Relaxed surfaces of MgMnO3 (R3c)

Miller indices refer to the conventional cell with roughly a = 5.0 Å, c = 13.2 Å. A slab's termination, or an adsorbate's site, needn't be the most stable one. Unless it was free, the lattice is the bulk crystal's, which may come from another functional.

A (01-12) slab (6 Mg, 6 Mn and 18 O atoms, net moment 18 μB), relaxed in r2SCAN with the first 10 atoms held:
30
Lattice="4.9725 0 0 0 5.2471 0 0 0 23.6995" pbc="T T F"
O 0.605 0.007 10.765
O 1.881 2.631 10.765
Mg 2.486 0.631 11.105
Mg 0 3.254 11.105
O 3.983 1.786 12.057
O 3.476 4.409 12.057
Mn 0 0.322 12.618
Mn 2.486 2.945 12.618
O 1.595 1.212 12.935
O 0.892 3.836 12.935
O 3.086 2.352 7.229
O 4.373 4.976 7.229
Mg 2.549 0.411 7.546
Mg 4.91 3.034 7.546
O 0.98 1.522 8.354
O 1.507 4.146 8.354
Mn 4.932 0.051 8.925
Mn 2.526 2.674 8.925
O 3.378 0.952 9.365
O 4.081 3.576 9.365
O 4.311 0.248 14.413
O 3.148 2.871 14.413
Mg 2.408 0.86 14.752
Mg 0.078 3.483 14.752
O 1.009 2.027 15.76
O 1.477 4.65 15.76
Mn 4.86 0.564 16.134
Mn 2.598 3.188 16.134
O 3.44 1.556 16.606
O 4.019 4.18 16.606

A (11-20) slab (10 Mg, 10 Mn and 30 O atoms, net moment 30 μB), relaxed in r2SCAN:
50
Lattice="5.2471 0 0 0.5349 7.2092 0 0 0 26.2436" pbc="T T F"
O 4.756 6.906 7.242
O 1.258 3.909 7.342
O 2.614 1.795 7.581
Mg 0.576 2.102 8.096
Mg 0.843 5.702 8.118
Mn 2.879 0.105 8.192
Mn 2.738 3.588 8.262
O 2.903 5.417 8.62
O 0.941 0.337 9.005
O 4.415 3.077 9.13
O 1.791 3.039 9.715
O 3.567 0.358 9.819
O 5.517 5.386 10.021
Mn 0.08 0.031 10.613
Mn 0.277 3.633 10.641
Mg 3.505 5.713 10.585
Mg 3.286 2.123 10.677
O 5.267 1.781 11.249
O 3.827 3.955 11.518
O 2.066 6.668 11.61
O 4.676 6.673 12.131
O 1.202 3.949 12.238
O 2.632 1.777 12.525
Mn 2.678 0.021 13.105
Mg 0.633 2.121 13.131
Mn 2.945 3.626 13.138
Mg 0.9 5.726 13.113
O 2.899 5.382 13.718
O 0.935 0.344 14.005
O 4.408 3.068 14.112
O 1.798 3.063 14.634
O 3.559 0.35 14.725
O 5.535 5.385 14.994
Mn 0.01 0.029 15.602
Mn 0.348 3.636 15.631
Mg 3.554 5.727 15.566
Mg 3.237 2.109 15.659
O 5.25 1.781 16.223
O 3.834 3.962 16.425
O 2.058 6.644 16.528
O 4.682 6.681 17.113
O 1.208 3.941 17.239
O 2.636 1.813 17.623
Mn 3.006 7.192 17.981
Mg 0.576 2.098 18.126
Mn 3.147 3.71 18.051
Mg 0.843 5.707 18.148
O 2.881 5.4 18.663
O 0.991 0.304 18.902
O 4.488 3.301 19.001

A (10-14) slab (8 Mg, 8 Mn and 24 O atoms, net moment 24 μB), relaxed in r2SCAN with the first 16 atoms held:
40
Lattice="4.9725 0 0 0 7.229 0 0 0 24.1486" pbc="T T F"
Mg 0 1.974 10.221
Mg 0 5.588 10.221
Mn 2.486 3.46 10.641
Mn 2.486 7.074 10.641
O 1.881 1.589 10.817
O 3.091 5.203 10.817
O 3.983 2.815 11.756
O 0.989 6.43 11.756
O 3.378 0.033 12.393
O 1.595 3.648 12.393
Mg 2.486 1.78 12.837
Mg 2.486 5.394 12.837
Mn 0 3.266 13.257
Mn 0 6.88 13.257
O 0.605 1.394 13.434
O 4.367 5.009 13.434
O 3.305 0.376 7.119
O 1.668 3.99 7.119
Mg 2.454 2.105 7.655
Mg 2.518 5.72 7.655
Mn 4.823 0.07 8.045
O 0.552 1.803 8.022
Mn 0.149 3.685 8.045
O 4.42 5.418 8.022
O 3.492 3.028 9.09
O 1.481 6.643 9.09
O 4.069 0.23 9.819
O 0.903 3.844 9.819
O 3.49 2.616 14.315
O 1.482 6.231 14.315
O 0.895 3.439 15.073
O 4.077 7.054 15.073
Mg 4.966 1.586 15.491
Mg 0.006 5.201 15.491
Mn 2.656 3.11 15.813
Mn 2.316 6.725 15.813
O 1.876 1.177 15.948
O 3.097 4.791 15.948
O 3.767 2.462 16.877
O 1.205 6.076 16.877

A (01-15) slab (10 Mg, 10 Mn and 30 O atoms, net moment 30 μB), relaxed in r2SCAN with the first 20 atoms held:
50
Lattice="4.9725 0 0 2.4863 8.4144 0 0 0 25.2412" pbc="T T F"
O 3.091 5.051 10.532
O 4.081 0.468 10.761
Mg 4.973 5.468 11.106
Mn 4.973 2.17 11.217
O 5.962 3.733 11.338
O 4.367 7.421 11.656
O 3.378 2.839 11.885
Mg 2.486 7.839 12.23
Mn 2.486 4.541 12.341
O 6.469 6.104 12.462
O 0.605 1.378 12.779
O 4.081 5.21 13.009
Mg 2.486 1.795 13.354
Mn 4.973 6.912 13.465
O 3.476 0.06 13.586
O 1.881 3.748 13.903
O 3.378 7.58 14.133
Mg 4.973 4.166 14.478
Mn 4.973 0.868 14.589
O 3.983 2.431 14.71
O 5.031 2.471 6.952
O 6.845 6.38 7.27
Mg 5.005 6.861 7.744
O 4.069 5.041 7.858
Mn 5.001 3.616 8.059
O 3.051 0.295 8.351
O 1.594 4.081 8.556
Mg 4.915 0.744 8.784
Mn 2.431 5.87 8.823
O 3.46 7.433 8.97
O 4.336 2.727 9.431
O 5.855 6.493 9.649
Mg 2.477 3.112 10.04
Mn 4.999 8.222 10.013
O 1.449 1.396 10.14
O 5.661 6.103 15.029
O 1.495 1.568 15.432
Mg 2.563 6.503 15.569
Mn 2.539 3.258 15.764
O 3.53 4.805 15.888
O 4.313 0.144 16.238
O 5.894 3.905 16.484
Mn 5.104 5.615 16.779
Mg 2.433 0.588 16.904
O 4.073 7.138 16.983
Mg 5.06 2.236 17.118
O 3.131 2.474 17.248
O 6.497 6.287 17.725
Mn 2.566 7.804 17.89
O 0.917 0.892 18.289

A (11-23) slab (10 Mg, 10 Mn and 30 O atoms, net moment 30 μB), relaxed in r2SCAN with the first 19 atoms held:
50
Lattice="5.2471 0 0 2.3561 8.2841 0 0 0 25.444" pbc="T T F"
Mn 0.589 1.325 10.814
O 4.103 1.99 11.487
Mg 3.522 6.46 11.615
O 5.522 7.153 11.572
O 1.48 2.622 11.793
O 4.677 4.698 11.822
Mn 3.213 3.563 11.895
O 2.053 5.155 12.042
O 0.542 0.018 12.127
Mg 3.789 0.415 12.697
Mn 5.836 5.802 12.977
O 3.166 3.346 13.736
O 4.103 6.467 13.651
Mg 1.166 2.653 13.779
O 2.321 0.891 13.985
O 6.727 7.1 13.957
Mn 3.213 8.04 14.059
O 4.944 1.348 14.206
O 5.789 4.495 14.291
O 5.493 1.66 7.099
Mg 5.944 5.977 7.299
O 2.648 6.384 7.265
O 1.886 3.891 7.466
O 4.533 4.447 7.559
Mn 5.667 3.139 7.756
O 5.226 7.676 7.865
Mg 3.237 8.097 8.165
Mn 2.948 5.206 8.593
O 6.463 5.771 9.284
Mg 3.505 1.978 9.544
O 5.447 2.804 9.454
O 4.677 0.287 9.595
O 3.832 6.42 9.634
Mn 5.523 7.386 9.64
O 2 0.734 9.801
O 2.897 3.811 9.957
Mg 6.186 4.285 10.588
Mg 3.781 4.84 14.877
Mn 3.519 1.959 15.214
Mg 6.391 7.157 15.882
O 3.132 7.836 15.922
O 1.787 2.59 15.989
O 4.418 3.269 16.167
Mn 6.076 4.145 16.248
O 2.335 5.401 16.381
O 3.486 0.668 16.474
O 5.044 5.807 16.558
Mg 1.627 0.951 17.034
Mn 3.565 6.533 17.193
O 3.636 7.73 18.355
